Relaxed structures: Fm-3m KBr(110) on P212121 Rb2S5(001)

3 cells of KBr(110) on 2 of Rb2S5(001), with [001] along [100]; the film is strained by +0.2% and −1.8% in the plane and +1.2% along its normal. The learned potential PET-MAD placed the film on the substrate, for up to three pairs of terminations. DFT then relaxed up to 6 Å on each side of the interface, with the rest of the substrate held and the rest of the film rigid, and the same atoms of each slab alone.

The interface (24 Br, 24 K, 24 Rb and 60 S atoms), relaxed in r2SCAN+rVV10:
132
Lattice="6.5602 0 0 0 13.6381 0 0 0 57.6" pbc="T T F"
S 6.136 2.663 7.17
S 6.136 9.482 7.17
S 2.946 1.645 7.744
Rb 2.837 5.051 7.726
S 2.946 8.464 7.744
Rb 2.837 11.87 7.726
S 4.925 1.186 7.967
S 4.925 8.005 7.967
S 6.139 4.337 8.442
S 6.139 11.156 8.442
S 0.661 3.999 10.146
S 0.661 10.818 10.146
Rb 0.779 0.574 10.309
Rb 0.779 7.393 10.309
Rb 4.062 2.841 10.828
Rb 4.062 9.66 10.828
S 3.905 6.255 11.031
S 3.905 13.073 11.031
S 2.83 5.952 12.752
S 2.83 12.771 12.752
S 1.687 2.273 13.205
S 1.687 9.092 13.205
S 6.284 1.704 13.298
S 6.284 8.524 13.298
Rb 6.059 5.131 13.427
Rb 6.059 11.95 13.427
S 2.916 0.791 13.998
S 2.916 7.61 13.998
S 3.644 4.201 15.906
S 3.644 11.02 15.906
Rb 0.501 1.721 16.477
Rb 0.501 8.54 16.477
S 0.276 5.114 16.607
S 0.276 11.933 16.607
S 4.873 5.682 16.7
S 4.873 12.502 16.7
S 3.73 2.542 17.152
S 3.73 9.361 17.152
S 2.676 2.856 18.877
S 2.676 9.676 18.877
Rb 2.497 6.267 19.071
Rb 2.497 13.086 19.071
Rb 5.777 3.961 19.58
Rb 5.777 10.78 19.58
S 5.956 0.553 19.774
S 5.956 7.372 19.774
S 0.45 0.867 21.498
S 0.45 7.687 21.498
S 1.593 4.546 21.951
S 3.556 5.114 22.044
S 1.593 11.365 21.951
S 3.556 11.934 22.044
Rb 3.781 1.688 22.173
Rb 3.781 8.507 22.173
S 0.364 6.028 22.744
S 0.364 12.847 22.744
S 6.196 2.618 24.652
S 6.196 9.437 24.652
Rb 2.779 5.098 25.223
Rb 2.779 11.917 25.223
S 4.967 1.137 25.446
S 3.004 1.705 25.352
S 4.967 7.956 25.446
S 3.004 8.524 25.352
S 6.11 4.277 25.898
S 6.11 11.096 25.898
S 0.602 3.97 27.632
S 0.596 10.796 27.639
Rb 0.792 7.402 27.832
Rb 0.746 0.573 27.886
Rb 4.066 2.827 28.343
Rb 4.093 9.655 28.309
S 3.899 6.246 28.392
S 3.828 13.032 28.643
S 2.748 5.723 30.007
S 2.744 12.887 30.381
S 1.612 2.41 30.713
S 6.251 1.762 30.863
Rb 5.928 5.231 30.943
S 0.029 8.57 30.943
S 2.05 8.879 30.872
Rb 5.893 11.95 31.084
S 2.92 0.985 31.52
S 3.022 7.143 31.509
K 1.818 3.984 34.017
Br 5.065 4.173 34.013
K 1.21 8.594 34.081
Br 5.179 13.074 34.145
Br 4.503 8.716 34.215
K 1.904 13.12 34.258
K 5.069 1.834 36.338
Br 1.546 6.275 36.336
Br 1.788 1.816 36.381
K 4.822 6.369 36.376
Br 1.568 10.86 36.431
K 4.859 10.875 36.465
K 1.636 4.064 38.745
Br 4.916 4.064 38.745
K 1.636 8.611 38.745
Br 4.916 8.611 38.745
K 1.636 13.157 38.745
Br 4.916 13.157 38.745
Br 1.636 1.792 41.087
K 4.916 1.792 41.087
Br 1.636 6.337 41.087
K 4.916 6.337 41.087
Br 1.636 10.884 41.087
K 4.916 10.884 41.087
K 1.636 4.064 43.427
Br 4.916 4.064 43.427
K 1.636 8.611 43.427
Br 4.916 8.611 43.427
K 1.636 13.157 43.427
Br 4.916 13.157 43.427
Br 1.636 1.792 45.768
K 4.916 1.792 45.768
Br 1.636 6.337 45.768
K 4.916 6.337 45.768
Br 1.636 10.884 45.768
K 4.916 10.884 45.768
Br 4.92 4.067 48.115
Br 4.92 8.613 48.115
Br 4.92 13.159 48.115
K 1.641 4.066 48.153
K 1.641 8.612 48.153
K 1.641 13.158 48.153
Br 1.635 1.797 50.423
K 4.913 1.79 50.361
Br 1.635 6.343 50.423
K 4.913 6.336 50.361
Br 1.635 10.889 50.423
K 4.913 10.882 50.361

The strained slab of Fm-3m KBr(110) alone (24 Br and 24 K atoms), relaxed in r2SCAN+rVV10:
48
Lattice="6.5602 0 0 0 13.6381 0 0 0 30.24" pbc="T T F"
K 1.633 4.059 7.017
Br 4.916 4.062 6.955
K 1.633 8.605 7.017
Br 4.916 8.608 6.955
K 1.633 13.151 7.017
Br 4.916 13.154 6.955
K 4.917 1.787 9.223
K 4.917 6.333 9.223
K 4.917 10.879 9.223
Br 1.635 1.789 9.261
Br 1.635 6.335 9.261
Br 1.635 10.881 9.261
K 1.637 4.06 11.608
Br 4.917 4.06 11.608
K 1.637 8.606 11.608
Br 4.917 8.606 11.608
K 1.637 13.152 11.608
Br 4.917 13.152 11.608
Br 1.637 1.787 13.948
K 4.917 1.787 13.948
Br 1.637 6.333 13.948
K 4.917 6.333 13.948
Br 1.637 10.879 13.948
K 4.917 10.879 13.948
K 1.637 4.06 16.289
Br 4.917 4.06 16.289
K 1.637 8.606 16.289
Br 4.917 8.606 16.289
K 1.637 13.152 16.289
Br 4.917 13.152 16.289
Br 1.637 1.787 18.63
K 4.917 1.787 18.63
Br 1.637 6.333 18.63
K 4.917 6.333 18.63
Br 1.637 10.879 18.63
K 4.917 10.879 18.63
K 1.641 4.062 21.015
Br 4.92 4.062 20.977
K 1.641 8.608 21.015
Br 4.92 8.608 20.977
K 1.641 13.154 21.015
Br 4.92 13.154 20.977
K 4.914 1.785 23.223
K 4.914 6.331 23.223
K 4.914 10.877 23.223
Br 1.636 1.792 23.285
Br 1.636 6.338 23.285
Br 1.636 10.884 23.285
